Relaxed structures from a DFT study of these cases:
- Ge on Ga's site with added H near the interface of amorphous SiO2 on amorphous InGaZnO4 (model 2)
- Ge on Ga's site near the interface of amorphous SiO2 on amorphous InGaZnO4 (model 2)

They can include metastable forms and reference structures, such as a clean host or a free molecule. Learned potentials proposed many of the starting structures, and made any amorphous part.

A periodic cell (Ga19GeIn20O150Si35Zn20, net moment 1 μB), relaxed in r2SCAN:
245
Lattice="11 0 0 0 11 0 0 0 26.7144" pbc="T T T"
O 6.986 1.446 0.148
In 8.408 5.789 0.098
O 3.522 9.046 0.15
In 10.994 9.024 0.061
Zn 9.025 1.15 0.232
O 7.251 3.95 0.531
Zn 10.727 3.507 0.62
O 6.708 6.908 0.737
O 6.794 9.485 0.904
Zn 5.896 0.176 0.991
O 9.744 10.534 0.988
Ga 2.544 10.512 1.104
Zn 2.66 7.556 1.241
O 9.727 7.788 1.278
Zn 2.355 2.543 1.729
O 3.953 6.232 1.687
O 4.225 0.047 1.796
O 9.536 2.397 1.787
O 1.438 9.168 1.811
O 1.019 4.063 2.021
O 9.075 5.32 2.101
O 1.616 0.842 2.151
In 8.491 9.219 2.258
Zn 10.559 0.722 2.446
Zn 10.7 6.553 2.362
In 7.894 3.435 2.582
In 5.716 6.659 2.586
O 3.536 3.318 2.969
O 1.481 6.827 2.95
In 2.834 5.234 3.186
O 6.602 1.994 3.355
O 7.466 7.641 3.448
Ga 4.559 10.261 3.467
O 8.944 10.809 3.538
O 6.745 5.064 3.647
Ga 1.627 8.585 3.638
O 3.534 8.748 3.695
In 0.061 3.607 3.809
Ga 8.483 5.982 3.838
O 6.362 10.19 3.758
Zn 4.82 2.389 4.019
Zn 1.913 0.815 4.24
O 0.166 1.633 4.264
Ga 7.371 0.662 4.411
O 9.137 4.064 4.411
O 4.431 6.248 4.417
O 10.057 6.74 4.433
O 3.846 0.628 4.487
O 0.919 10.009 4.622
O 1.552 4.63 5.094
Zn 6.878 8.684 5.105
Zn 10.085 0.092 5.153
Ga 5.725 5.146 5.33
Ga 3.721 7.714 5.443
O 4.583 3.627 5.618
O 1.801 7.781 5.553
O 8.618 1.334 5.652
O 5.012 9.027 5.961
Ga 2.775 3.607 6.145
In 0.256 6.321 6.109
O 6.648 6.756 6.115
O 8.294 9.566 6.108
O 6.152 0.97 6.251
O 2.384 1.788 6.332
In 9.027 3.238 6.413
O 7.035 4.249 6.432
In 4.272 0.101 6.518
Ga 1.094 9.47 6.466
O 10.975 10.952 6.937
O 3.992 6.67 7.028
O 9.549 5.295 7.146
Zn 6.126 2.696 7.246
Zn 7.83 0.374 7.282
Ga 7.747 5.824 7.29
O 2.683 9.898 7.293
Ga 0.88 1.464 7.421
O 10.875 2.997 7.435
O 10.879 8.305 7.45
Zn 5.56 7.781 7.481
Ga 9.066 8.837 7.568
O 2.84 4.104 7.917
O 8.01 2.27 8.127
O 1.074 6.083 8.184
Ga 2.976 5.948 8.344
O 8.227 7.388 8.36
O 4.418 0.686 8.617
Zn 10.989 4.498 8.662
O 8.385 10.116 8.785
Zn 3.303 2.462 8.863
O 5.449 3.146 9.045
O 1.633 1.402 9.112
O 7.099 5.324 9.076
O 5.419 8.762 9.057
Ga 0.68 7.793 9.225
In 3.538 9.725 9.186
O 2.614 7.681 9.562
Ga 8.579 2.67 9.803
O 4.265 5.747 9.777
Ga 8.734 6.192 9.816
Ge 5.67 4.668 9.884
O 0.554 9.557 10.027
Zn 9.873 10.545 9.992
O 9.431 4.388 10.14
O 9.928 1.484 10.192
O 10.351 7.059 10.255
In 7.063 8.964 10.276
In 5.217 1.294 10.514
Ga 0.653 1.988 10.523
O 3.69 2.685 10.827
O 0.998 3.814 10.815
O 7.333 2.131 11.098
Ga 3.692 7.094 11.14
O 3.519 10.611 11.081
O 7.885 7.127 11.179
O 6.113 10.581 11.362
O 8.774 9.741 11.518
O 5.971 4.721 11.629
Ga 2.683 3.904 11.657
In 1.578 10.134 11.755
Zn 10.553 4.691 11.897
O 5.295 7.833 11.884
O 0.905 1.114 12.11
O 3.006 5.671 12.202
In 9.673 7.952 12.253
O 2.706 8.277 12.29
In 7.681 0.394 12.422
Zn 6.946 3.358 12.656
In 6.699 6.428 12.772
In 4.416 9.63 12.785
O 10.778 6.296 12.864
Zn 1.45 7.076 13.181
O 0.311 9.06 13.324
O 2.543 3.429 13.427
O 6.162 1.827 13.466
O 8.033 4.746 13.513
O 10.303 3.489 13.602
O 8.184 7.58 13.838
O 2.44 10.503 13.81
O 9.008 0.773 13.852
In 0.904 2.116 13.902
O 5.588 10.471 14.238
In 3.433 5.082 14.262
O 5.281 6.19 14.395
Si 1.141 9.866 14.501
Si 9.142 4.127 14.568
Si 5.601 0.999 14.758
O 0.164 0.074 15.019
O 2.148 6.512 15.081
Si 9.521 0.013 15.151
O 4.144 1.559 15.22
O 8.927 9.537 15.324
O 8.268 3.059 15.423
Si 8.167 8.127 15.359
O 4.028 8.22 15.586
O 1.62 2.483 15.74
O 9.81 5.056 15.737
Si 5.298 7.217 15.691
O 6.598 8.129 15.787
O 1.447 8.932 15.777
O 6.586 1.18 16.05
Si 3.148 2.42 16.135
Si 2.524 7.771 16.053
O 3.855 3.995 16.159
O 9.182 0.825 16.497
Si 7.971 1.89 16.494
O 8.885 7.29 16.524
O 5.089 6.217 16.947
Si 9.375 5.864 17.08
Si 4.633 4.747 17.431
O 2.573 7.514 17.632
O 3.166 1.95 17.667
O 5.895 3.889 17.872
O 8.191 5.11 17.887
O 7.976 2.461 18.002
O 10.542 6.151 18.163
O 0.749 0.78 18.406
Si 7.383 3.863 18.518
O 3.618 4.848 18.656
Si 2.018 1.771 18.786
Si 2.574 7.92 19.2
O 1.397 3.186 19.259
O 9.869 9.772 19.256
O 2.989 9.457 19.458
Si 10.856 0.051 19.564
Si 10.848 6.542 19.715
O 1.118 7.533 19.759
O 2.893 1.083 19.966
O 3.634 7.046 20.032
O 7.369 3.897 20.127
Si 3.788 5.453 20.16
O 9.925 1.136 20.35
O 9.682 7.423 20.435
O 0.126 5.146 20.509
Si 2.561 10.608 20.529
Si 9.288 8.989 20.604
O 0.963 10.509 20.631
Si 1.256 3.985 20.662
O 5.252 5.242 20.731
O 2.651 4.729 21.04
O 7.696 9.052 20.962
Si 6.49 4.454 21.376
Si 9.392 0.592 21.793
O 0.981 2.855 21.785
O 9.822 9.979 21.832
O 7.769 0.542 21.885
O 3.198 10.489 21.978
O 5.87 3.241 22.242
Si 7.24 10.017 22.22
O 7.335 5.476 22.263
O 5.649 9.876 22.317
O 10.035 1.516 22.945
Si 4.403 10.611 23.025
Si 0.46 2.261 23.187
O 4.883 1.105 23.392
O 9.617 4.992 23.406
O 8.806 7.41 23.364
Si 8.258 5.884 23.527
Si 5.313 2.635 23.615
O 7.847 9.743 23.707
O 1.383 1.214 24.029
O 3.958 3.37 24.181
O 0.472 3.482 24.227
O 0.938 6.008 24.283
Si 8.87 8.672 24.382
O 3.884 9.915 24.375
Si 10.776 4.896 24.504
O 6.469 2.83 24.747
O 3.214 7.351 24.804
O 10.312 9.169 24.833
O 7.558 5.643 24.932
Si 2.055 6.376 25.395
O 5.581 8.326 25.448
Si 3.998 8.66 25.376
Si 1.211 1.264 25.658
Si 3.468 3.525 25.715
O 8.157 8.196 25.788
O 2.755 4.96 25.913
O 10.234 4.905 26.053
O 10.792 1.83 26.196
O 2.388 2.361 26.248
O 1.539 10.804 26.261
Si 6.377 2.91 26.371
Si 6.735 8.255 26.546
O 1.302 7.148 26.598
O 4.769 3.182 26.664

A periodic cell (Ga19GeIn20O150Si35Zn20, charge +1), relaxed in r2SCAN:
245
Lattice="11 0 0 0 11 0 0 0 26.7144" pbc="T T T"
In 8.397 5.776 0.081
In 10.997 9.031 0.063
Zn 9.027 1.161 0.236
O 6.988 1.446 0.17
O 3.532 9.051 0.16
O 7.254 3.944 0.541
Zn 10.736 3.515 0.615
O 6.71 6.897 0.745
O 6.794 9.472 0.91
Zn 5.884 0.154 0.954
O 9.744 10.545 0.995
Ga 2.55 10.513 1.106
Zn 2.669 7.56 1.238
O 9.742 7.811 1.304
Zn 2.367 2.549 1.714
O 3.954 6.234 1.699
O 4.23 0.053 1.802
O 9.557 2.412 1.813
O 1.448 9.171 1.822
O 1.028 4.077 2.023
O 9.078 5.331 2.103
O 1.623 0.849 2.159
Zn 10.713 6.552 2.347
In 8.494 9.229 2.257
Zn 10.571 0.721 2.442
In 7.899 3.444 2.584
In 5.721 6.658 2.589
O 3.509 3.308 3.007
O 1.481 6.827 2.969
In 2.83 5.235 3.187
O 6.611 2.017 3.385
O 7.465 7.648 3.455
Ga 4.565 10.268 3.47
O 8.951 10.812 3.545
Ga 1.633 8.588 3.639
O 6.755 5.072 3.655
O 3.541 8.753 3.711
In 0.055 3.594 3.787
Ga 8.491 5.996 3.833
O 6.365 10.199 3.773
Zn 4.823 2.393 4.029
Zn 1.923 0.815 4.226
O 0.18 1.634 4.285
Ga 7.384 0.667 4.405
O 9.151 4.067 4.419
O 4.433 6.249 4.422
O 3.849 0.629 4.497
O 10.056 6.745 4.45
O 0.93 10.008 4.63
O 1.538 4.626 5.106
Zn 6.879 8.691 5.108
Zn 10.095 0.097 5.155
Ga 5.729 5.149 5.331
Ga 3.725 7.716 5.447
O 4.585 3.635 5.631
O 1.803 7.779 5.568
O 8.618 1.33 5.661
O 5.013 9.031 5.973
Ga 2.773 3.611 6.148
In 0.26 6.317 6.109
O 6.649 6.757 6.12
O 8.291 9.568 6.12
O 6.145 0.975 6.274
O 2.402 1.791 6.36
In 9.03 3.235 6.413
O 7.043 4.25 6.431
In 4.269 0.104 6.526
Ga 1.099 9.469 6.47
O 10.979 10.95 6.94
O 3.992 6.672 7.031
O 9.556 5.292 7.149
Zn 6.129 2.703 7.247
Zn 7.825 0.37 7.285
Ga 7.754 5.824 7.286
O 2.685 9.899 7.307
Ga 0.881 1.461 7.424
O 10.874 2.993 7.441
Zn 5.564 7.778 7.481
O 10.879 8.308 7.457
Ga 9.067 8.838 7.575
O 2.836 4.109 7.921
O 8.009 2.27 8.13
O 1.07 6.082 8.183
Ga 2.973 5.952 8.342
O 8.231 7.382 8.356
O 4.417 0.683 8.631
Zn 10.984 4.497 8.665
O 8.376 10.109 8.795
Zn 3.291 2.459 8.859
O 5.445 3.152 9.045
O 1.629 1.395 9.117
O 7.093 5.327 9.069
O 5.418 8.752 9.059
Ga 0.67 7.792 9.228
In 3.546 9.723 9.193
O 2.604 7.684 9.562
Ga 8.571 2.662 9.809
O 4.261 5.751 9.776
Ga 8.726 6.188 9.815
Ge 5.666 4.675 9.882
O 0.525 9.549 10.039
Zn 9.848 10.546 10.018
O 9.422 4.383 10.138
O 9.924 1.482 10.193
O 10.343 7.05 10.252
In 7.051 8.961 10.285
In 5.226 1.313 10.51
Ga 0.649 1.982 10.526
O 3.686 2.678 10.822
O 0.995 3.808 10.81
O 7.318 2.122 11.098
Ga 3.684 7.084 11.147
O 3.501 10.59 11.084
O 7.872 7.123 11.171
O 6.091 10.589 11.336
O 8.741 9.732 11.528
O 5.972 4.719 11.62
Ga 2.678 3.892 11.66
In 1.562 10.124 11.754
Zn 10.548 4.682 11.898
O 5.286 7.838 11.881
O 0.905 1.109 12.11
O 3.007 5.655 12.202
In 9.659 7.946 12.255
O 2.691 8.259 12.288
In 7.622 0.369 12.46
Zn 6.953 3.359 12.657
In 6.691 6.424 12.772
In 4.382 9.615 12.801
O 10.769 6.293 12.855
Zn 1.44 7.062 13.193
O 0.297 9.057 13.307
O 2.535 3.415 13.425
O 6.126 1.847 13.455
O 8.037 4.748 13.494
O 10.3 3.489 13.594
O 9 0.768 13.829
O 8.173 7.573 13.828
O 2.434 10.481 13.803
In 0.889 2.108 13.907
O 5.612 10.485 14.191
In 3.42 5.061 14.273
O 5.266 6.176 14.377
Si 1.127 9.854 14.494
Si 9.138 4.13 14.563
Si 5.586 1.006 14.75
O 0.153 0.07 14.998
Si 9.507 0.011 15.135
O 2.138 6.498 15.076
O 4.122 1.53 15.22
O 8.91 9.536 15.299
O 8.258 3.057 15.401
Si 8.154 8.122 15.352
O 4.013 8.213 15.551
O 1.609 2.474 15.737
O 9.801 5.06 15.73
Si 5.283 7.206 15.674
O 6.581 8.122 15.763
O 1.426 8.913 15.762
O 6.579 1.184 16.031
Si 2.515 7.763 16.048
Si 3.135 2.403 16.141
O 3.85 3.976 16.151
O 9.173 0.827 16.477
Si 7.965 1.894 16.483
O 8.873 7.29 16.514
O 5.066 6.207 16.925
Si 9.366 5.866 17.079
Si 4.623 4.738 17.428
O 2.579 7.521 17.623
O 3.154 1.939 17.672
O 5.89 3.886 17.862
O 8.18 5.11 17.878
O 7.972 2.462 17.988
O 10.531 6.155 18.159
O 0.741 0.775 18.415
Si 7.377 3.861 18.514
O 3.609 4.842 18.65
Si 2.01 1.764 18.798
Si 2.574 7.919 19.198
O 1.392 3.181 19.265
O 9.86 9.772 19.266
O 2.987 9.455 19.459
Si 10.85 0.046 19.576
Si 10.844 6.542 19.714
O 1.117 7.529 19.747
O 2.888 1.078 19.976
O 3.635 7.041 20.022
O 7.364 3.889 20.122
Si 3.784 5.449 20.156
O 9.924 1.133 20.366
O 9.681 7.421 20.441
O 0.121 5.145 20.506
Si 2.557 10.6 20.536
Si 9.284 8.986 20.615
O 0.959 10.5 20.638
Si 1.251 3.986 20.665
O 5.249 5.232 20.722
O 2.647 4.731 21.039
O 7.693 9.047 20.978
Si 6.489 4.452 21.371
Si 9.393 0.587 21.809
O 0.978 2.863 21.795
O 9.82 9.973 21.846
O 7.77 0.538 21.91
O 3.193 10.478 21.986
Si 7.239 10.012 22.235
O 5.875 3.247 22.253
O 7.34 5.477 22.251
O 5.648 9.875 22.331
O 10.039 1.51 22.962
Si 4.399 10.612 23.029
Si 0.461 2.263 23.194
O 4.871 1.109 23.392
O 9.615 4.98 23.411
O 8.817 7.399 23.375
Si 8.256 5.876 23.52
Si 5.312 2.635 23.618
O 7.84 9.728 23.725
O 1.389 1.218 24.041
O 3.961 3.375 24.192
O 0.474 3.48 24.244
O 0.934 6.01 24.293
Si 8.872 8.662 24.389
O 3.887 9.922 24.389
Si 10.775 4.894 24.506
O 6.464 2.817 24.76
O 3.21 7.355 24.819
O 10.31 9.17 24.845
O 7.545 5.629 24.922
Si 2.052 6.377 25.404
Si 4.001 8.662 25.38
O 5.582 8.319 25.456
Si 1.213 1.268 25.665
Si 3.47 3.531 25.722
O 8.166 8.172 25.801
O 2.752 4.963 25.928
O 10.232 4.91 26.059
O 10.795 1.832 26.215
O 2.39 2.364 26.267
O 1.538 10.807 26.273
Si 6.373 2.906 26.379
Si 6.739 8.242 26.549
O 1.3 7.147 26.614
O 4.768 3.185 26.681

A periodic cell (Ga19GeIn20O150Si35Zn20, charge +1), relaxed in HSE06:
245
Lattice="11 0 0 0 11 0 0 0 26.7144" pbc="T T T"
In 8.347 5.68 0.035
O 6.955 1.397 0.135
In 0.012 9.034 0.061
O 3.55 9.063 0.126
Zn 9.014 1.14 0.196
O 7.234 3.888 0.529
Zn 10.715 3.502 0.617
O 6.734 6.861 0.734
Zn 5.867 0.079 0.905
O 6.822 9.426 0.909
O 9.754 10.546 0.973
Ga 2.56 10.526 1.093
Zn 2.701 7.575 1.22
O 9.81 7.852 1.347
Zn 2.35 2.587 1.711
O 3.992 6.266 1.721
O 4.238 0.027 1.805
O 9.509 2.386 1.759
O 1.485 9.177 1.811
O 0.985 4.083 2.037
O 1.635 0.867 2.135
O 9.059 5.331 2.06
In 8.533 9.226 2.244
Zn 10.751 6.514 2.306
Zn 10.569 0.75 2.407
In 7.915 3.442 2.584
In 5.761 6.665 2.589
O 3.497 3.342 3.003
O 1.513 6.83 2.963
In 2.877 5.273 3.205
O 6.618 2.046 3.399
O 7.484 7.658 3.449
Ga 4.566 10.285 3.489
O 8.96 10.81 3.526
Ga 1.649 8.591 3.629
O 6.778 5.088 3.657
O 3.545 8.774 3.733
In 0.103 3.62 3.842
Ga 8.514 6.002 3.795
O 6.362 10.217 3.789
Zn 4.816 2.416 4.029
Zn 1.919 0.796 4.187
O 0.189 1.647 4.255
Ga 7.409 0.672 4.357
O 9.17 4.046 4.387
O 4.457 6.277 4.428
O 10.089 6.698 4.422
O 3.844 0.647 4.507
O 0.939 10.006 4.619
Zn 10.104 0.121 5.144
O 1.56 4.646 5.123
Zn 6.882 8.705 5.112
Ga 5.75 5.17 5.33
Ga 3.731 7.739 5.455
O 8.597 1.328 5.645
O 4.589 3.676 5.615
O 1.804 7.795 5.567
O 5.015 9.05 5.983
In 0.272 6.345 6.101
O 6.646 6.76 6.136
O 8.297 9.57 6.13
Ga 2.797 3.639 6.169
O 6.117 0.997 6.327
O 2.423 1.826 6.391
In 9.012 3.233 6.385
O 7.055 4.258 6.434
In 4.257 0.135 6.543
Ga 1.114 9.488 6.467
O 0.007 10.976 6.915
O 3.972 6.706 7.043
O 9.558 5.302 7.104
Zn 7.806 0.366 7.271
Zn 6.146 2.721 7.277
Ga 7.763 5.83 7.287
O 2.695 9.913 7.321
Ga 0.885 1.491 7.42
O 10.859 3.007 7.392
Zn 5.553 7.791 7.486
O 10.89 8.338 7.462
Ga 9.074 8.844 7.581
O 2.857 4.139 7.936
O 8.029 2.281 8.128
O 1.057 6.098 8.172
O 8.255 7.377 8.345
Ga 2.963 5.98 8.357
Zn 10.92 4.53 8.596
O 4.396 0.697 8.661
O 8.378 10.106 8.798
Zn 3.271 2.478 8.886
O 1.597 1.445 9.123
O 5.459 3.176 9.072
O 7.086 5.353 9.072
O 5.426 8.766 9.07
Ga 0.661 7.809 9.236
In 3.56 9.726 9.202
O 2.591 7.684 9.574
Ga 8.576 2.674 9.809
O 4.264 5.772 9.788
Ga 8.714 6.214 9.827
Ge 5.667 4.704 9.891
Zn 9.838 10.557 10.032
O 9.424 4.403 10.114
O 0.516 9.559 10.059
O 9.917 1.496 10.218
O 10.326 7.078 10.256
In 7.048 8.995 10.29
In 5.241 1.341 10.498
Ga 0.638 1.989 10.558
O 3.702 2.685 10.843
O 1 3.793 10.884
O 7.324 2.141 11.101
O 3.481 10.556 11.092
Ga 3.666 7.082 11.171
O 7.85 7.151 11.175
O 6.091 10.623 11.318
O 8.722 9.743 11.537
O 5.989 4.746 11.622
Ga 2.686 3.88 11.697
In 1.552 10.119 11.767
Zn 10.55 4.69 11.91
O 5.259 7.845 11.908
O 0.907 1.105 12.133
O 3.021 5.643 12.222
In 9.637 7.961 12.262
O 2.668 8.25 12.301
In 7.61 0.387 12.457
Zn 6.941 3.371 12.665
O 10.744 6.314 12.844
In 6.677 6.444 12.779
In 4.355 9.613 12.804
Zn 1.409 7.077 13.225
O 0.286 9.056 13.318
O 6.135 1.843 13.462
O 2.547 3.423 13.463
O 8.027 4.744 13.527
O 10.291 3.479 13.606
O 8.153 7.581 13.834
O 2.421 10.469 13.809
O 8.963 0.72 13.852
In 0.893 2.122 13.916
O 5.58 10.488 14.176
In 3.419 5.078 14.29
O 5.263 6.182 14.391
Si 1.114 9.854 14.502
Si 9.131 4.113 14.578
Si 5.581 1.001 14.747
O 0.139 0.063 15.004
O 2.137 6.506 15.082
O 4.129 1.543 15.221
Si 9.497 10.983 15.153
O 8.931 9.499 15.336
O 8.266 3.033 15.416
Si 8.146 8.106 15.366
O 4.011 8.21 15.567
O 1.613 2.453 15.744
O 9.807 5.034 15.742
Si 5.28 7.207 15.688
O 6.575 8.124 15.778
O 1.425 8.913 15.766
O 6.575 1.159 16.026
Si 3.138 2.404 16.143
Si 2.513 7.767 16.054
O 3.839 3.982 16.16
O 9.16 0.797 16.491
Si 7.956 1.866 16.486
O 8.844 7.245 16.515
O 5.062 6.205 16.932
Si 9.369 5.839 17.086
Si 4.626 4.734 17.43
O 2.574 7.513 17.624
O 3.165 1.938 17.671
O 5.899 3.884 17.837
O 8.205 5.07 17.896
O 7.951 2.428 17.992
O 10.535 6.155 18.154
O 0.759 0.774 18.418
Si 7.374 3.834 18.509
O 3.632 4.835 18.664
Si 2.028 1.758 18.799
Si 2.58 7.912 19.194
O 1.415 3.173 19.271
O 9.882 9.771 19.256
O 2.993 9.447 19.444
Si 10.869 0.043 19.573
Si 10.853 6.537 19.706
O 1.129 7.516 19.746
O 2.909 1.065 19.969
O 3.645 7.042 20.018
O 7.34 3.863 20.112
Si 3.792 5.453 20.164
O 9.938 1.126 20.357
O 9.698 7.423 20.43
O 0.129 5.139 20.491
Si 2.573 10.59 20.523
Si 9.304 8.986 20.598
O 0.977 10.499 20.633
Si 1.261 3.987 20.662
O 5.249 5.241 20.744
O 2.649 4.741 21.04
O 7.716 9.046 20.959
Si 6.49 4.444 21.364
Si 9.41 0.581 21.796
O 0.986 2.872 21.795
O 9.836 9.971 21.83
O 7.792 0.528 21.905
O 3.218 10.45 21.965
O 7.367 5.465 22.217
Si 7.269 10.001 22.223
O 5.881 3.246 22.25
O 5.68 9.869 22.31
O 10.053 1.507 22.946
Si 4.426 10.596 23.001
Si 0.466 2.265 23.186
O 4.875 1.098 23.36
O 9.625 4.977 23.405
O 8.825 7.385 23.364
Si 8.264 5.865 23.494
Si 5.31 2.62 23.602
O 7.865 9.71 23.712
O 1.392 1.223 24.032
O 3.96 3.355 24.174
O 0.471 3.476 24.239
O 0.941 6 24.297
Si 8.888 8.64 24.382
O 3.932 9.903 24.361
Si 10.778 4.891 24.503
O 6.454 2.791 24.748
O 3.223 7.351 24.797
O 10.32 9.142 24.849
O 7.528 5.608 24.878
Si 2.07 6.375 25.391
Si 4.023 8.65 25.359
O 5.599 8.291 25.462
Si 1.215 1.276 25.654
Si 3.471 3.524 25.7
O 8.184 8.14 25.79
O 2.783 4.967 25.906
O 10.219 4.903 26.048
O 10.797 1.829 26.198
O 2.379 2.381 26.253
O 1.552 10.821 26.262
Si 6.353 2.857 26.364
Si 6.764 8.205 26.541
O 1.331 7.144 26.604
O 4.756 3.159 26.661

A periodic cell (Ga19GeIn20O150Si35Zn20, net moment 1 μB), relaxed in HSE06:
245
Lattice="11 0 0 0 11 0 0 0 26.7144" pbc="T T T"
O 6.95 1.398 0.116
In 8.351 5.691 0.052
In 0.002 9.032 0.066
O 3.535 9.059 0.119
Zn 9.011 1.137 0.197
O 7.23 3.892 0.519
Zn 10.708 3.501 0.622
O 6.724 6.869 0.727
Zn 5.874 0.097 0.929
O 6.818 9.437 0.903
O 9.749 10.543 0.972
Ga 2.55 10.528 1.094
Zn 2.686 7.572 1.225
O 9.786 7.841 1.329
O 9.492 2.381 1.74
Zn 2.337 2.582 1.729
O 3.983 6.264 1.711
O 4.231 0.025 1.796
O 1.469 9.178 1.802
O 0.978 4.071 2.033
O 1.629 0.862 2.135
O 9.05 5.324 2.058
Zn 10.727 6.53 2.334
In 8.522 9.225 2.253
Zn 10.556 0.752 2.419
In 7.906 3.433 2.585
In 5.747 6.666 2.59
O 1.508 6.836 2.946
O 3.521 3.353 2.971
In 2.871 5.273 3.205
O 6.609 2.028 3.381
O 7.477 7.652 3.443
Ga 4.559 10.28 3.482
O 8.945 10.813 3.525
O 6.762 5.081 3.65
Ga 1.643 8.594 3.629
O 3.539 8.77 3.716
Ga 8.498 5.989 3.801
O 6.357 10.208 3.774
In 0.098 3.632 3.854
Zn 4.811 2.415 4.02
Zn 1.91 0.808 4.215
O 0.171 1.649 4.235
Ga 7.384 0.67 4.382
O 9.152 4.05 4.38
O 4.45 6.276 4.425
O 10.081 6.699 4.406
O 3.844 0.645 4.497
O 0.928 10.011 4.614
Zn 10.094 0.117 5.142
O 1.57 4.653 5.106
Zn 6.879 8.697 5.11
Ga 5.742 5.165 5.33
Ga 3.726 7.735 5.452
O 8.602 1.334 5.643
O 4.586 3.667 5.607
O 1.802 7.8 5.552
O 5.013 9.044 5.973
In 0.266 6.349 6.098
O 6.643 6.758 6.132
O 8.297 9.568 6.119
Ga 2.793 3.634 6.16
O 6.132 0.987 6.293
O 2.394 1.822 6.348
In 9.008 3.239 6.386
O 7.045 4.255 6.436
In 4.266 0.123 6.532
Ga 1.107 9.491 6.464
O 10.999 10.979 6.916
O 3.97 6.703 7.042
O 9.549 5.306 7.104
Zn 7.817 0.371 7.274
Zn 6.142 2.709 7.275
Ga 7.752 5.828 7.294
O 2.692 9.913 7.306
Ga 0.882 1.495 7.415
O 10.857 3.011 7.388
Zn 5.548 7.791 7.489
O 10.888 8.334 7.454
Ga 9.072 8.842 7.574
O 2.857 4.13 7.927
O 8.027 2.281 8.127
O 1.06 6.099 8.176
Ga 2.965 5.971 8.357
O 8.246 7.383 8.351
O 4.4 0.697 8.641
Zn 10.919 4.534 8.592
O 8.388 10.112 8.791
Zn 3.286 2.484 8.889
O 1.604 1.455 9.114
O 5.459 3.166 9.072
O 7.088 5.35 9.081
O 5.426 8.774 9.071
Ga 0.67 7.809 9.234
In 3.55 9.725 9.193
O 2.601 7.681 9.576
Ga 8.58 2.679 9.806
O 4.262 5.761 9.791
Ga 8.719 6.217 9.829
Ge 5.668 4.693 9.895
O 0.547 9.567 10.049
Zn 9.865 10.555 10.009
O 9.429 4.407 10.121
O 9.922 1.496 10.215
O 10.331 7.089 10.259
In 7.063 8.995 10.279
In 5.22 1.309 10.509
Ga 0.644 1.995 10.552
O 3.703 2.689 10.849
O 1.002 3.796 10.895
O 7.336 2.142 11.106
O 3.502 10.585 11.087
Ga 3.672 7.088 11.164
O 7.862 7.153 11.185
O 6.108 10.605 11.352
O 8.755 9.751 11.528
O 5.984 4.742 11.632
Ga 2.69 3.891 11.697
In 1.57 10.129 11.769
Zn 10.55 4.696 11.909
O 5.266 7.832 11.914
O 0.906 1.109 12.131
O 3.014 5.658 12.226
In 9.65 7.964 12.261
O 2.684 8.27 12.301
In 7.667 0.407 12.421
Zn 6.931 3.365 12.666
In 6.684 6.442 12.781
In 4.394 9.625 12.782
O 10.752 6.316 12.854
Zn 1.421 7.088 13.208
O 0.298 9.057 13.333
O 6.161 1.821 13.473
O 2.56 3.433 13.468
O 8.021 4.735 13.546
O 10.293 3.475 13.616
O 8.162 7.583 13.846
O 2.423 10.492 13.815
O 8.963 0.721 13.879
In 0.908 2.128 13.91
O 5.551 10.472 14.226
In 3.429 5.095 14.282
O 5.275 6.191 14.411
Si 1.126 9.864 14.508
Si 9.133 4.106 14.585
Si 5.591 0.991 14.755
O 0.145 0.065 15.024
O 2.143 6.518 15.086
O 4.146 1.568 15.224
Si 9.507 10.981 15.17
O 8.274 3.031 15.44
Si 8.156 8.106 15.374
O 8.946 9.496 15.361
O 4.023 8.213 15.602
O 1.619 2.46 15.747
Si 5.292 7.214 15.706
O 9.812 5.027 15.75
O 6.588 8.128 15.802
O 1.443 8.931 15.781
O 6.577 1.154 16.044
Si 3.146 2.418 16.139
Si 2.519 7.773 16.06
O 3.841 3.997 16.169
O 9.164 0.791 16.513
Si 7.959 1.858 16.498
O 8.851 7.242 16.527
O 5.082 6.211 16.955
Si 9.373 5.834 17.089
Si 4.632 4.741 17.435
O 2.562 7.502 17.632
O 3.171 1.946 17.669
O 5.899 3.883 17.851
O 8.21 5.067 17.905
O 7.949 2.423 18.007
O 10.539 6.149 18.161
O 0.762 0.778 18.412
Si 7.376 3.832 18.515
O 3.634 4.839 18.67
Si 2.031 1.763 18.79
Si 2.575 7.91 19.197
O 9.886 9.77 19.25
O 1.415 3.176 19.267
O 2.989 9.446 19.442
Si 10.869 0.046 19.564
Si 10.853 6.536 19.71
O 1.126 7.518 19.759
O 2.909 1.067 19.961
O 3.639 7.044 20.027
O 7.343 3.869 20.119
Si 3.793 5.455 20.167
O 9.936 1.128 20.345
O 9.696 7.423 20.43
O 0.131 5.138 20.497
Si 2.571 10.593 20.517
Si 9.304 8.987 20.592
O 0.976 10.505 20.628
Si 1.264 3.985 20.661
O 5.25 5.25 20.748
O 7.715 9.05 20.948
O 2.651 4.738 21.042
Si 6.488 4.447 21.368
Si 9.406 0.585 21.785
O 0.987 2.862 21.785
O 9.834 9.975 21.821
O 7.788 0.531 21.888
O 3.217 10.454 21.959
O 5.871 3.244 22.242
O 7.359 5.466 22.228
Si 7.266 10.005 22.213
O 5.677 9.872 22.3
O 10.046 1.512 22.933
Si 4.423 10.596 22.998
Si 0.463 2.264 23.181
O 4.875 1.098 23.353
O 9.624 4.987 23.399
O 8.816 7.394 23.358
Si 8.263 5.871 23.501
Si 5.305 2.622 23.599
O 7.865 9.72 23.699
O 1.385 1.219 24.023
O 3.953 3.354 24.164
O 0.469 3.481 24.223
O 0.941 6.001 24.286
Si 8.882 8.647 24.38
O 3.927 9.9 24.353
Si 10.777 4.893 24.5
O 6.454 2.799 24.736
O 3.223 7.351 24.782
O 10.316 9.145 24.844
O 7.536 5.616 24.887
Si 2.068 6.378 25.382
Si 4.016 8.65 25.358
O 5.593 8.298 25.457
Si 1.21 1.276 25.649
Si 3.465 3.523 25.694
O 8.171 8.155 25.78
O 2.781 4.968 25.892
O 10.218 4.901 26.04
O 10.79 1.831 26.181
O 2.374 2.381 26.236
O 1.549 10.822 26.254
Si 6.352 2.861 26.356
Si 6.756 8.214 26.541
O 4.754 3.159 26.645
O 1.327 7.149 26.588
